Relaxed structures: Pnma Co2Si(100) on Cmc21 Y3GaO6(110)

3 cells of Co2Si(100) on 2 of Y3GaO6(110), with [001] along [1-10]; the film is strained by +1.3% and −1.7% in the plane and +0.4% along its normal. The learned potential PET-MAD placed the film on the substrate, for up to three pairs of terminations. DFT then relaxed up to 6 Å on each side of the interface, with the rest of the substrate held and the rest of the film rigid, and the same atoms of each slab alone.

The interface (60 Co, 12 Ga, 72 O, 30 Si and 36 Y atoms), relaxed in r2SCAN+rVV10:
210
Lattice="0 7.0733 0 -10.7917 0 0 0 0 46.08" pbc="T T F"
O -9.279 6.769 6.787
O -3.883 6.769 6.787
O -9.419 2.819 7.029
O -4.023 2.819 7.029
Y -8.536 4.748 7.067
Y -3.14 4.748 7.067
Ga -8.586 1.254 7.518
Ga -3.191 1.254 7.518
O -6.8 1.378 7.849
O -1.404 1.378 7.849
O -6.862 4.736 8.332
O -1.466 4.736 8.332
Y -5.616 6.663 8.443
Y -0.22 6.663 8.443
O -9.616 4.93 8.89
O -4.22 4.93 8.89
Y -5.439 3.001 8.976
Y -0.043 3.001 8.976
O -9.523 1.089 9.207
O -4.128 1.089 9.207
O -6.798 6.801 10.34
O -1.402 6.801 10.34
Y -8.102 4.803 10.504
Y -2.706 4.803 10.504
O -6.875 2.923 10.713
O -1.479 2.923 10.713
O -9.578 3.186 11.013
O -4.182 3.186 11.013
Y -8.356 1.34 11.114
Y -2.96 1.34 11.114
O -9.396 6.394 11.729
O -4 6.394 11.729
Ga -5.814 6.576 11.891
Ga -0.419 6.576 11.891
O -6.783 5.096 12.495
O -1.387 5.096 12.495
Y -5.646 3.146 12.618
Y -0.25 3.146 12.618
O -6.591 0.837 12.955
O -1.195 0.837 12.955
O -9.289 1.512 13.493
O -3.893 1.512 13.493
Y -8.344 6.276 13.829
Y -2.948 6.276 13.829
O -9.481 4.327 13.953
O -4.085 4.327 13.953
Ga -8.512 2.847 14.557
Ga -3.117 2.847 14.557
O -6.692 3.04 14.711
O -1.296 3.04 14.711
Y -5.646 1.023 15.281
Y -0.25 1.023 15.281
O -6.874 6.235 15.449
O -1.478 6.235 15.449
O -9.572 6.527 15.682
O -4.176 6.527 15.682
Y -5.396 4.613 15.965
Y 0 4.613 15.965
O -9.481 2.587 16.135
O -4.085 2.587 16.135
O -6.783 1.337 17.209
O -1.387 1.337 17.209
Y -8.094 6.385 17.378
Y -2.698 6.385 17.378
O -6.874 4.471 17.662
O -1.478 4.471 17.662
O -9.572 4.762 17.894
O -4.176 4.762 17.894
Y -8.344 2.901 18.063
Y -2.948 2.901 18.063
O -9.39 0.884 18.633
O -3.994 0.884 18.633
Ga -5.814 1.077 18.787
Ga -0.419 1.077 18.787
O -6.783 6.67 19.39
O -1.387 6.67 19.39
Y -5.646 4.721 19.514
Y -0.25 4.721 19.514
O -6.591 2.412 19.851
O -1.195 2.412 19.851
O -9.289 3.087 20.389
O -3.893 3.087 20.389
Y -8.344 0.778 20.725
Y -2.948 0.778 20.725
O -9.481 5.902 20.849
O -4.085 5.902 20.849
Ga -8.52 4.415 21.446
Ga -3.111 4.425 21.413
O -6.705 4.607 21.634
O -1.303 4.604 21.626
Y -5.647 2.592 22.209
Y -0.262 2.604 22.236
O -6.857 0.729 22.311
O -1.472 0.756 22.344
O -9.557 1.048 22.603
O -4.151 1.014 22.602
Y -5.363 6.205 22.855
Y 0 6.206 22.877
O -9.452 4.148 23.046
O -4.123 4.176 22.954
O -6.835 2.817 24.149
Y -8.047 0.866 24.247
O -1.333 2.823 24.232
Y -2.692 0.884 24.327
O -1.508 6.037 24.493
O -6.842 6.178 24.502
O -9.53 6.368 24.811
Y -3.061 4.392 24.879
Y -8.188 4.522 24.883
O -4.178 6.318 24.896
O -4.075 2.365 25.402
Ga -5.829 2.589 25.8
Ga -0.558 2.84 25.965
O -9.788 3.811 26.219
O -6.255 4.302 26.347
Y -0.255 6.048 26.345
O -6.963 1.209 26.373
O -0.815 1.122 26.461
O -1.659 4.239 26.523
Y -5.68 6.436 26.468
Co -9.481 4.014 28.128
Co -5.898 4.082 28.189
Co -7.5 1.107 28.349
Co -2.238 4.293 28.265
Co -0.492 1.063 28.415
Co -4.132 1.112 28.563
Si -9.413 6.989 29.116
Si -7.676 3.288 29.25
Si -4.053 3.355 29.206
Co -7.675 5.61 29.177
Co -4.099 5.664 29.201
Si -0.471 3.298 29.252
Co -0.409 5.634 29.258
Si -2.259 6.916 29.268
Si -5.894 6.923 29.481
Co -9.458 2.073 29.845
Co -5.843 2.129 29.915
Co -2.278 2.117 29.853
Co -9.446 4.486 30.473
Co -5.865 4.521 30.5
Co -2.278 4.559 30.534
Co -7.695 0.548 30.774
Co -4.039 0.542 30.832
Co -0.458 0.541 30.791
Co -7.668 2.982 31.525
Co -4.057 2.997 31.515
Co -0.462 2.984 31.511
Si -7.672 5.349 31.581
Si -4.07 5.348 31.612
Si -0.453 5.343 31.605
Si -9.467 1.744 32.079
Si -5.862 1.775 32.129
Si -2.257 1.756 32.083
Co -9.459 6.524 32.248
Co -5.872 6.541 32.214
Co -2.258 6.532 32.247
Co -9.462 4.085 32.857
Co -5.866 4.097 32.861
Co -2.26 4.08 32.872
Co -7.668 0.981 33.242
Co -4.059 0.982 33.249
Co -0.467 0.984 33.248
Co -7.662 5.6 33.888
Co -4.064 5.6 33.888
Co -0.467 5.6 33.888
Si -7.661 3.277 34.017
Si -4.064 3.277 34.017
Si -0.467 3.277 34.017
Si -9.459 6.813 34.501
Si -5.862 6.813 34.501
Si -2.265 6.813 34.501
Co -9.461 2.07 34.647
Co -5.863 2.07 34.647
Co -2.266 2.07 34.647
Co -9.46 4.484 35.258
Co -5.863 4.484 35.258
Co -2.266 4.484 35.258
Co -7.662 0.55 35.644
Co -4.064 0.55 35.644
Co -0.467 0.55 35.644
Co -7.663 2.958 36.298
Co -4.066 2.958 36.298
Co -0.468 2.958 36.298
Si -7.661 5.289 36.353
Si -4.064 5.289 36.353
Si -0.466 5.289 36.353
Si -9.46 1.786 36.943
Si -5.862 1.786 36.943
Si -2.265 1.786 36.943
Co -9.461 6.5 36.96
Co -5.863 6.5 36.96
Co -2.266 6.5 36.96
Co -9.461 4.117 37.691
Co -5.864 4.117 37.691
Co -2.267 4.117 37.691
Co -7.662 0.88 38.062
Co -4.065 0.88 38.062
Co -0.468 0.88 38.062
Co -7.66 5.607 38.575
Co -4.063 5.607 38.575
Co -0.466 5.607 38.575
Si -7.663 3.23 38.698
Si -4.066 3.23 38.698
Si -0.469 3.23 38.698
Si -9.459 6.87 39.186
Si -5.862 6.87 39.186
Si -2.265 6.87 39.186
Co -9.462 2.041 39.299
Co -5.864 2.041 39.299
Co -2.267 2.041 39.299

The strained slab of Pnma Co2Si(100) alone (60 Co and 30 Si atoms), relaxed in r2SCAN+rVV10:
90
Lattice="0 7.0733 0 -10.7917 0 0 0 0 25.6" pbc="T T F"
Co -9.473 4.426 7.29
Co -5.875 4.427 7.29
Co -2.278 4.428 7.293
Co -7.673 1.04 7.544
Co -4.077 1.039 7.545
Co -0.48 1.04 7.545
Si -7.674 3.301 8.107
Si -4.077 3.301 8.107
Si -0.479 3.301 8.107
Si -9.472 6.937 8.28
Si -5.875 6.936 8.281
Si -2.278 6.935 8.28
Co -7.674 5.636 8.383
Co -4.077 5.636 8.383
Co -0.479 5.636 8.383
Co -9.472 2.152 8.856
Co -5.875 2.152 8.856
Co -2.278 2.152 8.856
Co -9.472 4.525 9.553
Co -5.875 4.525 9.553
Co -2.278 4.525 9.553
Co -7.674 0.583 9.848
Co -4.077 0.583 9.848
Co -0.479 0.583 9.848
Co -7.674 3.016 10.493
Co -4.076 3.016 10.493
Co -0.479 3.016 10.493
Si -7.674 5.353 10.681
Si -4.077 5.353 10.681
Si -0.479 5.353 10.681
Si -9.472 1.79 11.095
Si -5.875 1.79 11.096
Si -2.278 1.79 11.096
Co -9.472 6.566 11.273
Co -5.875 6.566 11.273
Co -2.278 6.566 11.273
Co -9.472 4.098 11.891
Co -5.875 4.098 11.891
Co -2.278 4.098 11.89
Co -7.674 1.029 12.276
Co -4.077 1.029 12.276
Co -0.479 1.029 12.276
Co -7.674 5.636 12.924
Co -4.077 5.636 12.924
Co -0.479 5.636 12.924
Si -7.674 3.313 13.054
Si -4.077 3.313 13.054
Si -0.479 3.313 13.054
Si -9.472 6.848 13.537
Si -5.874 6.848 13.537
Si -2.277 6.848 13.537
Co -9.473 2.106 13.683
Co -5.876 2.106 13.683
Co -2.279 2.106 13.683
Co -9.473 4.52 14.294
Co -5.875 4.52 14.294
Co -2.278 4.52 14.294
Co -7.674 0.586 14.68
Co -4.077 0.586 14.68
Co -0.479 0.586 14.68
Co -7.675 2.993 15.334
Co -4.078 2.993 15.334
Co -0.481 2.993 15.334
Si -7.673 5.325 15.389
Si -4.076 5.325 15.389
Si -0.479 5.325 15.389
Si -9.472 1.822 15.98
Si -5.875 1.822 15.98
Si -2.277 1.822 15.98
Co -9.473 6.536 15.996
Co -5.876 6.536 15.996
Co -2.279 6.536 15.996
Co -9.473 4.152 16.727
Co -5.876 4.152 16.727
Co -2.279 4.152 16.727
Co -7.674 0.916 17.099
Co -4.077 0.916 17.099
Co -0.48 0.916 17.099
Co -7.673 5.642 17.611
Co -4.075 5.642 17.611
Co -0.478 5.642 17.611
Si -7.676 3.266 17.735
Si -4.078 3.266 17.735
Si -0.481 3.266 17.735
Si -9.472 6.905 18.222
Si -5.874 6.905 18.222
Si -2.277 6.905 18.222
Co -9.474 2.077 18.335
Co -5.877 2.077 18.335
Co -2.28 2.077 18.335

The interface (60 Co, 12 Ga, 72 O, 30 Si and 36 Y atoms), relaxed in r2SCAN+rVV10:
210
Lattice="0 7.0733 0 -10.7917 0 0 0 0 46.08" pbc="T T F"
O -9.279 6.769 6.782
O -3.883 6.769 6.782
O -9.419 2.819 7.024
O -4.023 2.819 7.024
Y -8.536 4.748 7.062
Y -3.14 4.748 7.062
Ga -8.586 1.254 7.514
Ga -3.191 1.254 7.514
O -6.8 1.378 7.844
O -1.404 1.378 7.844
O -6.862 4.736 8.327
O -1.466 4.736 8.327
Y -5.616 6.663 8.438
Y -0.22 6.663 8.438
O -9.616 4.93 8.885
O -4.22 4.93 8.885
Y -5.439 3.001 8.972
Y -0.043 3.001 8.972
O -9.523 1.089 9.203
O -4.128 1.089 9.203
O -6.798 6.801 10.335
O -1.402 6.801 10.335
Y -8.102 4.803 10.499
Y -2.706 4.803 10.499
O -6.875 2.923 10.709
O -1.479 2.923 10.709
O -9.578 3.186 11.008
O -4.182 3.186 11.008
Y -8.356 1.34 11.109
Y -2.96 1.34 11.109
O -9.396 6.394 11.724
O -4 6.394 11.724
Ga -5.814 6.576 11.886
Ga -0.419 6.576 11.886
O -6.783 5.096 12.49
O -1.387 5.096 12.49
Y -5.646 3.146 12.613
Y -0.25 3.146 12.613
O -6.591 0.837 12.95
O -1.195 0.837 12.95
O -9.289 1.512 13.488
O -3.893 1.512 13.488
Y -8.344 6.276 13.825
Y -2.948 6.276 13.825
O -9.481 4.327 13.948
O -4.085 4.327 13.948
Ga -8.512 2.847 14.552
Ga -3.117 2.847 14.552
O -6.692 3.04 14.706
O -1.296 3.04 14.706
Y -5.646 1.023 15.276
Y -0.25 1.023 15.276
O -6.874 6.235 15.444
O -1.478 6.235 15.444
O -9.572 6.527 15.677
O -4.176 6.527 15.677
Y -5.396 4.613 15.96
Y 0 4.613 15.96
O -9.481 2.587 16.13
O -4.085 2.587 16.13
O -6.783 1.337 17.204
O -1.387 1.337 17.204
Y -8.094 6.385 17.373
Y -2.698 6.385 17.373
O -6.874 4.471 17.657
O -1.478 4.471 17.657
O -9.572 4.762 17.889
O -4.176 4.762 17.889
Y -8.344 2.901 18.058
Y -2.948 2.901 18.058
O -9.39 0.884 18.628
O -3.994 0.884 18.628
Ga -5.814 1.077 18.782
Ga -0.419 1.077 18.782
O -6.783 6.67 19.386
O -1.387 6.67 19.386
Y -5.646 4.721 19.509
Y -0.25 4.721 19.509
O -6.591 2.412 19.846
O -1.195 2.412 19.846
O -9.289 3.087 20.384
O -3.893 3.087 20.384
Y -8.344 0.778 20.72
Y -2.948 0.778 20.72
O -9.481 5.902 20.844
O -4.085 5.902 20.844
Ga -8.507 4.424 21.402
Ga -3.124 4.423 21.459
O -6.695 4.607 21.626
O -1.31 4.614 21.588
Y -5.625 2.585 22.184
Y -0.275 2.593 22.189
O -6.86 0.749 22.315
O -1.5 0.747 22.35
O -9.588 1.012 22.547
O -4.162 1.008 22.655
Y -0.026 6.195 22.803
O -9.512 4.171 22.941
Y -5.379 6.185 22.894
O -4.056 4.167 23.058
O -6.678 2.868 24.128
O -1.477 2.889 24.11
Y -8.109 0.921 24.247
Y -2.74 0.891 24.38
O -6.891 6.096 24.479
O -1.552 6.066 24.48
Y -8.271 4.386 24.773
O -9.54 6.276 24.769
Y -2.936 4.402 25.025
O -4.217 6.263 24.974
O -9.395 2.522 25.273
Ga -0.348 2.733 25.627
O -4.05 2.431 25.829
Ga -5.878 2.696 25.85
Y -0.251 6.281 26.228
O -6.867 1.176 26.256
O -1.156 1.192 26.257
Y -5.855 6.268 26.427
O -6.77 4.195 26.535
O -1.013 4.235 26.489
Co -4.041 1.929 27.949
Co -7.646 1.458 27.971
Co -0.567 1.503 28.076
Co -7.631 4.116 28.352
Co -0.481 4.08 28.406
Co -4.074 4.256 28.712
Si -3.984 6.586 28.676
Si -7.772 6.383 28.767
Si -9.449 2.861 28.874
Si -0.456 6.359 28.968
Si -5.868 2.955 29.111
Si -2.274 2.987 29.137
Co -5.875 0.642 29.334
Co -9.491 0.644 29.443
Co -2.256 0.683 29.438
Co -9.439 5.199 29.867
Co -2.273 5.337 29.912
Co -5.898 5.353 29.859
Co -4.082 2.149 30.333
Co -7.69 2.196 30.273
Co -0.439 2.222 30.321
Si -7.651 4.46 31.04
Si -0.473 4.466 31.037
Co -7.683 6.803 30.991
Co -4.077 6.805 30.967
Si -4.095 4.477 31.07
Co -0.482 6.823 31.098
Si -5.88 0.94 31.583
Si -9.465 0.965 31.644
Si -2.288 0.956 31.652
Co -9.456 3.27 31.719
Co -5.874 3.253 31.689
Co -2.284 3.27 31.683
Co -9.462 5.69 32.318
Co -5.874 5.699 32.296
Co -2.293 5.693 32.32
Co -7.666 1.734 32.738
Co -4.09 1.732 32.753
Co -0.476 1.753 32.754
Co -7.667 4.181 33.341
Co -4.079 4.182 33.346
Co -0.481 4.185 33.337
Si -7.674 6.501 33.493
Si -4.077 6.501 33.493
Si -0.479 6.501 33.493
Si -9.473 2.964 33.988
Si -5.875 2.964 33.988
Si -2.278 2.964 33.988
Co -9.473 0.641 34.117
Co -5.875 0.641 34.117
Co -2.278 0.641 34.117
Co -9.473 5.294 34.717
Co -5.875 5.294 34.717
Co -2.278 5.294 34.717
Co -7.675 2.149 35.132
Co -4.077 2.149 35.132
Co -0.48 2.149 35.132
Si -7.673 4.479 35.815
Si -4.076 4.479 35.815
Si -0.479 4.479 35.815
Co -7.674 6.814 35.779
Co -4.077 6.814 35.779
Co -0.48 6.814 35.779
Si -9.472 0.961 36.398
Si -5.874 0.961 36.398
Si -2.277 0.961 36.398
Co -9.473 3.29 36.455
Co -5.876 3.29 36.455
Co -2.279 3.29 36.455
Co -9.472 5.71 37.099
Co -5.875 5.71 37.099
Co -2.278 5.71 37.099
Co -7.673 1.828 37.574
Co -4.076 1.828 37.574
Co -0.479 1.828 37.574
Co -7.674 4.185 38.056
Co -4.077 4.185 38.056
Co -0.479 4.185 38.056
Si -7.673 6.472 38.393
Si -4.076 6.472 38.393
Si -0.478 6.472 38.393
Co -9.472 0.652 38.755
Co -5.875 0.652 38.755
Co -2.278 0.652 38.755
Si -9.472 2.95 38.756
Si -5.875 2.95 38.756
Si -2.278 2.95 38.756
Co -9.471 5.246 39.323
Co -5.874 5.246 39.323
Co -2.276 5.246 39.323

The strained slab of Pnma Co2Si(100) alone (60 Co and 30 Si atoms), relaxed in r2SCAN+rVV10:
90
Lattice="0 7.0733 0 -10.7917 0 0 0 0 25.6" pbc="T T F"
Co -7.681 1.65 7.188
Co -4.086 1.651 7.188
Co -0.488 1.65 7.188
Si -7.682 6.451 7.743
Si -4.085 6.452 7.743
Si -0.488 6.453 7.742
Co -7.683 4.14 7.771
Co -4.084 4.141 7.772
Co -0.488 4.142 7.772
Si -9.481 2.907 8.127
Si -5.883 2.909 8.132
Si -2.286 2.908 8.129
Co -9.48 0.635 8.488
Co -5.883 0.635 8.488
Co -2.287 0.635 8.488
Co -9.481 5.358 8.943
Co -5.883 5.358 8.943
Co -2.286 5.359 8.943
Co -7.683 2.143 9.427
Co -4.084 2.143 9.427
Co -0.487 2.143 9.427
Si -7.682 4.469 10.112
Si -4.085 4.469 10.112
Si -0.488 4.469 10.112
Co -7.682 6.8 10.058
Co -4.085 6.8 10.058
Co -0.488 6.8 10.058
Si -9.481 0.926 10.714
Si -5.884 0.926 10.714
Si -2.286 0.926 10.714
Co -9.481 3.249 10.759
Co -5.883 3.25 10.758
Co -2.286 3.249 10.759
Co -9.481 5.683 11.367
Co -5.883 5.683 11.367
Co -2.286 5.683 11.367
Co -7.682 1.724 11.826
Co -4.085 1.724 11.826
Co -0.488 1.724 11.826
Co -7.682 4.168 12.402
Co -4.085 4.168 12.402
Co -0.488 4.168 12.402
Si -7.682 6.485 12.559
Si -4.085 6.485 12.559
Si -0.488 6.485 12.559
Si -9.481 2.948 13.054
Si -5.884 2.948 13.054
Si -2.286 2.948 13.054
Co -9.481 0.625 13.183
Co -5.883 0.625 13.183
Co -2.286 0.625 13.183
Co -9.481 5.278 13.783
Co -5.883 5.278 13.783
Co -2.286 5.278 13.783
Co -7.683 2.134 14.199
Co -4.085 2.134 14.199
Co -0.488 2.134 14.199
Co -7.682 6.798 14.845
Co -4.085 6.798 14.845
Co -0.488 6.798 14.845
Si -7.682 4.463 14.881
Si -4.084 4.463 14.881
Si -0.487 4.463 14.881
Si -9.48 0.945 15.464
Si -5.883 0.945 15.464
Si -2.285 0.945 15.464
Co -9.481 3.275 15.521
Co -5.884 3.275 15.521
Co -2.287 3.275 15.521
Co -9.48 5.694 16.165
Co -5.883 5.694 16.165
Co -2.286 5.694 16.165
Co -7.682 1.812 16.64
Co -4.084 1.812 16.64
Co -0.487 1.812 16.64
Co -7.682 4.169 17.122
Co -4.085 4.169 17.122
Co -0.488 4.169 17.122
Si -7.681 6.456 17.459
Si -4.084 6.456 17.459
Si -0.487 6.456 17.459
Co -9.48 0.636 17.821
Co -5.883 0.636 17.821
Co -2.286 0.636 17.821
Si -9.48 2.934 17.822
Si -5.883 2.934 17.822
Si -2.286 2.934 17.822
Co -9.479 5.23 18.389
Co -5.882 5.23 18.389
Co -2.285 5.23 18.389

The interface (60 Co, 12 Ga, 72 O, 30 Si and 36 Y atoms), relaxed in r2SCAN+rVV10:
210
Lattice="0 7.0733 0 -10.7917 0 0 0 0 46.08" pbc="T T F"
O -9.279 6.769 6.836
O -3.883 6.769 6.836
O -9.419 2.819 7.079
O -4.023 2.819 7.079
Y -8.536 4.748 7.117
Y -3.14 4.748 7.117
Ga -8.586 1.254 7.568
Ga -3.191 1.254 7.568
O -6.8 1.378 7.898
O -1.404 1.378 7.898
O -6.862 4.736 8.381
O -1.466 4.736 8.381
Y -5.616 6.663 8.493
Y -0.22 6.663 8.493
O -9.616 4.93 8.94
O -4.22 4.93 8.94
Y -5.439 3.001 9.026
Y -0.043 3.001 9.026
O -9.523 1.089 9.257
O -4.128 1.089 9.257
O -6.798 6.801 10.39
O -1.402 6.801 10.39
Y -8.102 4.803 10.554
Y -2.706 4.803 10.554
O -6.875 2.923 10.763
O -1.479 2.923 10.763
O -9.578 3.186 11.063
O -4.182 3.186 11.063
Y -8.356 1.34 11.164
Y -2.96 1.34 11.164
O -9.396 6.394 11.779
O -4 6.394 11.779
Ga -5.814 6.576 11.94
Ga -0.419 6.576 11.94
O -6.783 5.096 12.544
O -1.387 5.096 12.544
Y -5.646 3.146 12.668
Y -0.25 3.146 12.668
O -6.591 0.837 13.004
O -1.195 0.837 13.004
O -9.289 1.512 13.543
O -3.893 1.512 13.543
Y -8.344 6.276 13.879
Y -2.948 6.276 13.879
O -9.481 4.327 14.003
O -4.085 4.327 14.003
Ga -8.512 2.847 14.607
Ga -3.117 2.847 14.607
O -6.692 3.04 14.761
O -1.296 3.04 14.761
Y -5.646 1.023 15.331
Y -0.25 1.023 15.331
O -6.874 6.235 15.499
O -1.478 6.235 15.499
O -9.572 6.527 15.731
O -4.176 6.527 15.731
Y -5.396 4.613 16.015
Y 0 4.613 16.015
O -9.481 2.587 16.185
O -4.085 2.587 16.185
O -6.783 1.337 17.259
O -1.387 1.337 17.259
Y -8.094 6.385 17.428
Y -2.698 6.385 17.428
O -6.874 4.471 17.712
O -1.478 4.471 17.712
O -9.572 4.762 17.944
O -4.176 4.762 17.944
Y -8.344 2.901 18.112
Y -2.948 2.901 18.112
O -9.39 0.884 18.682
O -3.994 0.884 18.682
Ga -5.814 1.077 18.836
Ga -0.419 1.077 18.836
O -6.783 6.67 19.44
O -1.387 6.67 19.44
Y -5.646 4.721 19.564
Y -0.25 4.721 19.564
O -6.591 2.412 19.9
O -1.195 2.412 19.9
O -9.289 3.087 20.439
O -3.893 3.087 20.439
Y -8.344 0.778 20.775
Y -2.948 0.778 20.775
O -9.481 5.902 20.899
O -4.085 5.902 20.899
Ga -8.506 4.432 21.456
Ga -3.115 4.426 21.5
O -1.305 4.62 21.649
O -6.693 4.612 21.67
Y -5.618 2.589 22.235
Y -0.26 2.592 22.211
O -6.852 0.753 22.368
O -1.495 0.751 22.409
O -9.582 1.013 22.608
O -4.155 1.007 22.694
Y -5.372 6.189 22.928
Y -0.026 6.201 22.916
O -9.518 4.195 22.997
O -4.039 4.19 23.1
O -1.422 2.908 24.148
O -6.705 2.911 24.152
Y -8.099 0.928 24.308
Y -2.711 0.906 24.426
O -6.872 6.092 24.54
O -1.5 6.094 24.619
Y -8.318 4.435 24.829
O -9.552 6.321 24.881
Y -2.882 4.421 25.03
O -4.182 6.279 25.012
O -9.326 2.526 25.303
Ga -0.277 2.668 25.616
O -4.037 2.474 25.67
Ga -5.841 2.682 25.809
O -6.833 1.201 26.309
O -1.139 1.239 26.343
Y -5.784 6.333 26.43
O -0.823 4.211 26.542
Y -0.194 6.379 26.477
O -6.768 4.195 26.58
Co -7.524 1.623 28.133
Co -0.286 1.641 28.214
Co -3.936 1.741 28.167
Si -0.374 3.911 28.234
Si -7.415 3.952 28.222
Si -3.923 4.013 28.433
Si -9.295 0.438 28.799
Si -2.143 0.58 28.876
Co -9.294 5.133 28.894
Si -5.695 0.645 29.003
Co -2.108 5.271 29.031
Co -5.713 5.295 29.126
Co -9.285 2.846 29.439
Co -5.739 2.912 29.508
Co -2.098 2.897 29.506
Co -7.517 6.689 29.877
Co -3.902 6.728 29.881
Co -0.309 6.687 29.851
Si -7.519 1.946 30.605
Si -0.296 1.947 30.597
Si -3.907 1.955 30.579
Co -7.499 4.29 30.58
Co -3.911 4.307 30.65
Co -0.31 4.291 30.554
Si -9.307 5.52 31.14
Si -2.1 5.508 31.241
Co -9.308 0.761 31.278
Co -5.712 0.778 31.298
Co -2.099 0.776 31.27
Si -5.71 5.502 31.317
Co -9.309 3.206 31.882
Co -5.706 3.199 31.937
Co -2.102 3.202 31.924
Co -7.53 6.327 32.313
Co -3.893 6.338 32.326
Co -0.297 6.322 32.306
Co -7.508 1.697 32.918
Co -3.905 1.696 32.907
Co -0.306 1.696 32.915
Si -7.513 4.012 33.068
Si -3.903 4.003 33.093
Si -0.304 4.013 33.066
Si -9.303 0.475 33.563
Si -5.705 0.475 33.563
Si -2.108 0.475 33.563
Co -9.302 5.225 33.692
Co -5.705 5.225 33.692
Co -2.108 5.225 33.692
Co -9.302 2.785 34.329
Co -5.704 2.785 34.329
Co -2.107 2.785 34.329
Co -7.505 6.774 34.698
Co -3.908 6.774 34.698
Co -0.31 6.774 34.698
Co -7.504 4.309 35.339
Co -3.907 4.309 35.339
Co -0.31 4.309 35.339
Si -7.503 1.999 35.495
Si -3.906 1.999 35.495
Si -0.309 1.999 35.495
Si -9.302 5.534 35.917
Si -5.705 5.534 35.917
Si -2.108 5.534 35.917
Co -9.303 0.793 36.129
Co -5.706 0.793 36.129
Co -2.109 0.793 36.129
Co -9.301 3.235 36.75
Co -5.704 3.235 36.75
Co -2.106 3.235 36.75
Co -7.503 6.341 37.045
Co -3.905 6.341 37.045
Co -0.308 6.341 37.045
Co -7.504 1.659 37.753
Co -3.907 1.659 37.753
Co -0.309 1.659 37.753
Si -7.502 3.946 38.247
Si -3.905 3.946 38.247
Si -0.308 3.946 38.247
Co -9.302 5.257 38.246
Co -5.705 5.257 38.246
Co -2.107 5.257 38.246
Si -9.303 0.524 38.497
Si -5.705 0.524 38.497
Si -2.108 0.524 38.497
Co -9.301 2.799 39.04
Co -5.704 2.799 39.04
Co -2.107 2.799 39.04
Co -7.503 6.424 39.294
Co -3.906 6.424 39.294
Co -0.309 6.424 39.294

The strained slab of Pnma Co2Si(100) alone (60 Co and 30 Si atoms), relaxed in r2SCAN+rVV10:
90
Lattice="0 7.0733 0 -10.7917 0 0 0 0 25.6" pbc="T T F"
Co -7.484 1.769 7.299
Co -3.887 1.769 7.299
Co -0.289 1.769 7.299
Si -7.484 4.005 7.385
Si -3.887 4.005 7.385
Si -0.289 4.005 7.385
Si -9.282 0.576 7.852
Si -5.685 0.576 7.852
Si -2.088 0.576 7.852
Co -9.282 5.279 8.017
Co -5.685 5.279 8.017
Co -2.088 5.279 8.017
Co -9.282 2.936 8.518
Co -5.685 2.936 8.518
Co -2.088 2.936 8.518
Co -7.484 6.763 8.878
Co -3.886 6.763 8.878
Co -0.289 6.763 8.878
Si -7.484 2.009 9.628
Si -3.886 2.009 9.628
Si -0.289 2.009 9.628
Co -7.484 4.367 9.621
Co -3.886 4.367 9.621
Co -0.289 4.367 9.621
Si -9.282 5.583 10.228
Si -5.685 5.583 10.228
Si -2.088 5.583 10.228
Co -9.282 0.831 10.291
Co -5.685 0.831 10.291
Co -2.088 0.831 10.291
Co -9.282 3.267 10.927
Co -5.685 3.267 10.927
Co -2.088 3.267 10.927
Co -7.484 6.387 11.328
Co -3.887 6.387 11.328
Co -0.289 6.387 11.328
Co -7.484 1.754 11.929
Co -3.886 1.754 11.929
Co -0.289 1.754 11.929
Si -7.484 4.066 12.098
Si -3.887 4.066 12.098
Si -0.289 4.066 12.098
Si -9.283 0.532 12.576
Si -5.685 0.532 12.576
Si -2.088 0.532 12.576
Co -9.282 5.282 12.705
Co -5.685 5.282 12.705
Co -2.088 5.282 12.705
Co -9.282 2.842 13.342
Co -5.684 2.842 13.342
Co -2.087 2.842 13.342
Co -7.485 6.831 13.712
Co -3.888 6.831 13.712
Co -0.29 6.831 13.712
Co -7.484 4.366 14.352
Co -3.887 4.366 14.352
Co -0.29 4.366 14.352
Si -7.483 2.056 14.508
Si -3.886 2.056 14.508
Si -0.289 2.056 14.508
Si -9.282 5.591 14.93
Si -5.685 5.591 14.93
Si -2.088 5.591 14.93
Co -9.283 0.85 15.142
Co -5.686 0.85 15.142
Co -2.089 0.85 15.142
Co -9.281 3.292 15.763
Co -5.684 3.292 15.763
Co -2.086 3.292 15.763
Co -7.483 6.398 16.058
Co -3.885 6.398 16.058
Co -0.288 6.398 16.058
Co -7.484 1.716 16.766
Co -3.887 1.716 16.766
Co -0.289 1.716 16.766
Si -7.482 4.003 17.26
Si -3.885 4.003 17.26
Si -0.288 4.003 17.26
Co -9.282 5.314 17.259
Co -5.685 5.314 17.259
Co -2.087 5.314 17.259
Si -9.283 0.581 17.51
Si -5.685 0.581 17.51
Si -2.088 0.581 17.51
Co -9.281 2.856 18.053
Co -5.684 2.856 18.053
Co -2.087 2.856 18.053
Co -7.483 6.481 18.307
Co -3.886 6.481 18.307
Co -0.289 6.481 18.307
